Relaxed structures: P-3m1 SrMg2Bi2(0001) on F-43m AlAs(110)

7 cells of SrMg2Bi2(0001) on 6 of AlAs(110), with [1-100] along [1-10]; the film is strained by +1.3% and −3.5% in the plane and +0.9% along its normal. The learned potential PET-MAD placed the film on the substrate, for up to three pairs of terminations. DFT then relaxed up to 6 Å on each side of the interface, with the rest of the substrate held and the rest of the film rigid, and the same atoms of each slab alone.

The interface (54 Al, 54 As, 42 Bi, 42 Mg and 21 Sr atoms), relaxed in r2SCAN+rVV10:
213
Lattice="-8.0146 0 0 -4.0073 -17.0016 0 0 0 53.76" pbc="T T F"
As -10.022 -12.921 6.727
As -6.015 -12.921 6.727
As -6.015 -7.254 6.727
As -2.008 -7.254 6.727
As -6.015 -1.587 6.727
As -2.008 -1.587 6.727
Al -8.018 -11.763 7.406
Al -4.011 -11.763 7.406
Al -8.018 -6.096 7.406
Al -4.011 -6.096 7.406
Al -8.018 -0.429 7.406
Al -4.011 -0.429 7.406
Al -10.018 -14.153 8.849
Al -6.01 -14.153 8.849
Al -6.01 -8.486 8.849
Al -2.003 -8.486 8.849
Al -6.01 -2.819 8.849
Al -2.003 -2.819 8.849
As -8.015 -15.576 8.962
As -4.008 -15.576 8.962
As -8.015 -9.909 8.962
As -4.008 -9.909 8.962
As -8.015 -4.242 8.962
As -4.008 -4.242 8.962
As -10.017 -12.779 10.925
As -6.01 -12.779 10.925
As -6.01 -7.112 10.925
As -2.003 -7.112 10.925
As -6.01 -1.445 10.925
As -2.003 -1.445 10.925
Al -8.013 -11.349 10.965
Al -4.006 -11.349 10.965
Al -8.013 -5.682 10.965
Al -4.006 -5.682 10.965
Al -8.013 -0.015 10.965
Al -4.006 -0.015 10.965
As -8.015 -15.585 12.948
As -4.007 -15.585 12.948
Al -10.018 -14.168 12.948
Al -6.011 -14.168 12.948
As -8.015 -9.918 12.948
As -4.007 -9.918 12.948
Al -6.011 -8.501 12.948
Al -2.004 -8.501 12.948
As -8.015 -4.25 12.948
As -4.007 -4.25 12.948
Al -6.011 -2.834 12.948
Al -2.004 -2.834 12.948
As -10.018 -12.751 14.951
As -6.011 -12.751 14.951
Al -8.015 -11.334 14.951
Al -4.007 -11.334 14.951
As -6.011 -7.084 14.951
As -2.004 -7.084 14.951
Al -8.015 -5.667 14.951
Al -4.007 -5.667 14.951
As -6.011 -1.417 14.951
As -2.004 -1.417 14.951
Al -4.007 0 14.951
Al 0 0 14.951
As -8.015 -15.585 16.955
As -4.007 -15.585 16.955
Al -10.018 -14.168 16.955
Al -6.011 -14.168 16.955
As -8.015 -9.918 16.955
As -4.007 -9.918 16.955
Al -6.011 -8.501 16.955
Al -2.004 -8.501 16.955
As -8.015 -4.25 16.955
As -4.007 -4.25 16.955
Al -6.011 -2.834 16.955
Al -2.004 -2.834 16.955
As -10.016 -12.735 18.924
As -6.025 -12.731 18.94
As -2.003 -7.085 18.945
Al -8.015 -5.686 18.922
As -5.999 -1.421 18.937
As -2.024 -1.408 18.944
Al -8.019 -0.027 18.915
Al -8.023 -16.969 18.997
Al -8.026 -11.303 19.012
Al -4.006 -11.329 18.981
As -6.01 -7.098 18.958
Al -4.002 -5.665 18.985
As -4.027 -15.549 20.865
Al -6.04 -14.156 20.929
Al -10.036 -14.139 20.918
Al -6.018 -8.571 20.934
As -8.03 -4.207 20.903
Al -5.968 -2.865 20.914
As -8.041 -15.564 21.035
As -3.978 -9.904 20.999
Al -1.997 -8.468 20.966
As -3.959 -4.258 21.029
Al -2.015 -2.775 20.971
As -8.05 -9.947 21.103
Al -8.016 -6.01 22.481
Al -8.083 -0.312 22.47
As -10.154 -12.86 22.941
As -5.992 -12.799 22.901
As -5.967 -7.12 22.869
As -6.043 -1.486 22.889
Al -8.084 -11.609 23.049
Al -4.059 -11.308 23.025
Al -4.049 -0.083 23.005
As -2.011 -7.178 23.082
Al -4.006 -5.685 23.057
As -2.054 -1.519 23.078
Mg -9.551 -9.105 25.024
Mg -9.698 -14.213 25.134
Mg -5.692 -2.389 25.278
Mg -5.672 -12.613 25.425
Mg -5.716 -7.597 25.354
Mg -1.48 -0.254 25.434
Mg -1.401 -4.939 25.554
Bi -4.177 -10.029 25.696
Bi -4.25 -4.92 25.797
Bi -8.295 -16.769 25.881
Bi -8.319 -11.747 26.034
Bi -4.2 -14.828 26.316
Bi -8.212 -2.559 26.509
Bi -8.185 -7.262 26.639
Sr -6.925 -14.625 28.24
Sr -2.923 -12.215 28.19
Sr -2.937 -2.469 28.246
Sr -6.866 -9.782 28.28
Sr -2.948 -7.362 28.271
Sr -6.831 -4.884 28.345
Sr -6.875 -0.075 28.289
Bi -9.604 -14.629 30.291
Bi -5.597 -12.2 30.291
Bi -9.604 -9.771 30.291
Bi -5.597 -7.342 30.291
Bi -1.59 -4.913 30.291
Bi -5.597 -2.485 30.291
Bi -1.59 -0.056 30.291
Mg -4.299 -14.628 31.268
Mg -8.306 -12.199 31.268
Mg -4.299 -9.77 31.268
Mg -8.306 -7.341 31.268
Mg -4.299 -4.913 31.268
Mg -8.306 -2.484 31.268
Mg -4.299 -0.055 31.268
Mg -9.566 -14.629 33.248
Mg -5.558 -12.2 33.248
Mg -9.566 -9.771 33.248
Mg -5.558 -7.342 33.248
Mg -1.551 -4.913 33.248
Mg -5.558 -2.485 33.248
Mg -1.551 -0.056 33.248
Bi -4.26 -14.629 34.226
Bi -8.267 -12.2 34.226
Bi -4.26 -9.771 34.226
Bi -8.267 -7.342 34.226
Bi -4.26 -4.913 34.226
Bi -8.267 -2.485 34.226
Bi -4.26 -0.056 34.226
Sr -6.932 -14.629 36.264
Sr -2.925 -12.2 36.264
Sr -6.932 -9.771 36.264
Sr -2.925 -7.343 36.264
Sr -6.932 -4.914 36.264
Sr -2.925 -2.485 36.264
Sr -6.932 -0.056 36.264
Bi -9.604 -14.629 38.299
Bi -5.597 -12.2 38.299
Bi -9.604 -9.771 38.299
Bi -5.597 -7.342 38.299
Bi -1.59 -4.913 38.299
Bi -5.597 -2.485 38.299
Bi -1.59 -0.056 38.299
Mg -4.299 -14.628 39.275
Mg -8.306 -12.199 39.275
Mg -4.299 -9.77 39.275
Mg -8.306 -7.341 39.275
Mg -4.299 -4.913 39.275
Mg -8.306 -2.484 39.275
Mg -4.299 -0.055 39.275
Mg -9.566 -14.629 41.255
Mg -5.558 -12.2 41.255
Mg -9.566 -9.771 41.255
Mg -5.558 -7.342 41.255
Mg -1.551 -4.913 41.255
Mg -5.558 -2.485 41.255
Mg -1.551 -0.056 41.255
Bi -4.26 -14.629 42.234
Bi -8.267 -12.2 42.234
Bi -4.26 -9.771 42.234
Bi -8.267 -7.342 42.234
Bi -4.26 -4.913 42.234
Bi -8.267 -2.485 42.234
Bi -4.26 -0.056 42.234
Sr -6.951 -14.63 44.285
Sr -2.944 -12.201 44.285
Sr -6.951 -9.773 44.285
Sr -2.944 -7.344 44.285
Sr -6.951 -4.915 44.285
Sr -2.944 -2.486 44.285
Sr -6.951 -0.057 44.285
Bi -9.628 -14.633 46.434
Bi -5.62 -12.204 46.434
Bi -9.628 -9.775 46.434
Bi -5.62 -7.346 46.434
Bi -1.613 -4.918 46.434
Bi -5.62 -2.489 46.434
Bi -1.613 -0.06 46.434
Mg -4.33 -14.63 47.045
Mg -8.338 -12.201 47.045
Mg -4.33 -9.772 47.045
Mg -8.338 -7.343 47.045
Mg -4.33 -4.915 47.045
Mg -8.338 -2.486 47.045
Mg -4.33 -0.057 47.045

The strained slab of P-3m1 SrMg2Bi2(0001) alone (42 Bi, 42 Mg and 21 Sr atoms), relaxed in r2SCAN+rVV10:
105
Lattice="-8.0146 0 0 -4.0073 -17.0016 0 0 0 35.84" pbc="T T F"
Mg -9.544 -14.613 7.125
Mg -5.537 -12.184 7.125
Mg -9.545 -9.756 7.125
Mg -5.537 -7.327 7.125
Mg -1.53 -4.898 7.125
Mg -5.537 -2.469 7.125
Mg -1.53 -0.041 7.125
Bi -4.247 -14.614 7.757
Bi -8.254 -12.185 7.76
Bi -4.247 -9.755 7.759
Bi -8.255 -7.327 7.758
Bi -4.247 -4.898 7.76
Bi -8.254 -2.47 7.759
Bi -4.247 -0.041 7.759
Sr -6.916 -14.615 9.917
Sr -2.91 -12.187 9.917
Sr -6.917 -9.757 9.917
Sr -2.909 -7.329 9.917
Sr -6.917 -4.899 9.917
Sr -2.91 -2.472 9.917
Sr -6.917 -0.042 9.917
Bi -9.618 -14.615 11.948
Bi -5.611 -12.186 11.948
Bi -9.618 -9.757 11.948
Bi -5.611 -7.329 11.948
Bi -1.603 -4.9 11.948
Bi -5.61 -2.471 11.948
Bi -1.603 -0.042 11.948
Mg -4.312 -14.614 12.925
Mg -8.319 -12.186 12.925
Mg -4.312 -9.757 12.925
Mg -8.319 -7.328 12.925
Mg -4.312 -4.899 12.925
Mg -8.319 -2.47 12.925
Mg -4.312 -0.042 12.925
Mg -9.579 -14.615 14.905
Mg -5.572 -12.186 14.905
Mg -9.579 -9.758 14.905
Mg -5.572 -7.329 14.905
Mg -1.564 -4.9 14.905
Mg -5.572 -2.471 14.905
Mg -1.564 -0.042 14.905
Bi -4.273 -14.615 15.883
Bi -8.28 -12.186 15.883
Bi -4.273 -9.757 15.883
Bi -8.28 -7.329 15.883
Bi -4.273 -4.9 15.883
Bi -8.28 -2.471 15.883
Bi -4.273 -0.042 15.883
Sr -6.945 -14.616 17.921
Sr -2.938 -12.187 17.921
Sr -6.945 -9.758 17.921
Sr -2.938 -7.329 17.921
Sr -6.945 -4.9 17.921
Sr -2.938 -2.472 17.921
Sr -6.945 -0.043 17.921
Bi -9.618 -14.615 19.956
Bi -5.611 -12.186 19.956
Bi -9.618 -9.757 19.956
Bi -5.611 -7.329 19.956
Bi -1.603 -4.9 19.956
Bi -5.61 -2.471 19.956
Bi -1.603 -0.042 19.956
Mg -4.312 -14.614 20.933
Mg -8.319 -12.186 20.933
Mg -4.312 -9.757 20.933
Mg -8.319 -7.328 20.933
Mg -4.312 -4.899 20.933
Mg -8.319 -2.47 20.933
Mg -4.312 -0.042 20.933
Mg -9.579 -14.615 22.912
Mg -5.572 -12.186 22.912
Mg -9.579 -9.758 22.912
Mg -5.572 -7.329 22.912
Mg -1.564 -4.9 22.912
Mg -5.572 -2.471 22.912
Mg -1.564 -0.042 22.912
Bi -4.273 -14.615 23.891
Bi -8.28 -12.186 23.891
Bi -4.273 -9.757 23.891
Bi -8.28 -7.329 23.891
Bi -4.273 -4.9 23.891
Bi -8.28 -2.471 23.891
Bi -4.273 -0.042 23.891
Sr -6.964 -14.617 25.942
Sr -2.957 -12.188 25.942
Sr -6.964 -9.759 25.942
Sr -2.957 -7.33 25.942
Sr -6.964 -4.902 25.942
Sr -2.957 -2.473 25.942
Sr -6.964 -0.044 25.942
Bi -9.641 -14.619 28.091
Bi -5.634 -12.191 28.091
Bi -9.641 -9.762 28.091
Bi -5.634 -7.333 28.091
Bi -1.627 -4.904 28.091
Bi -5.634 -2.475 28.091
Bi -1.627 -0.047 28.091
Mg -4.344 -14.616 28.703
Mg -8.351 -12.187 28.703
Mg -4.344 -9.759 28.703
Mg -8.351 -7.33 28.703
Mg -4.344 -4.901 28.703
Mg -8.351 -2.472 28.703
Mg -4.344 -0.043 28.703
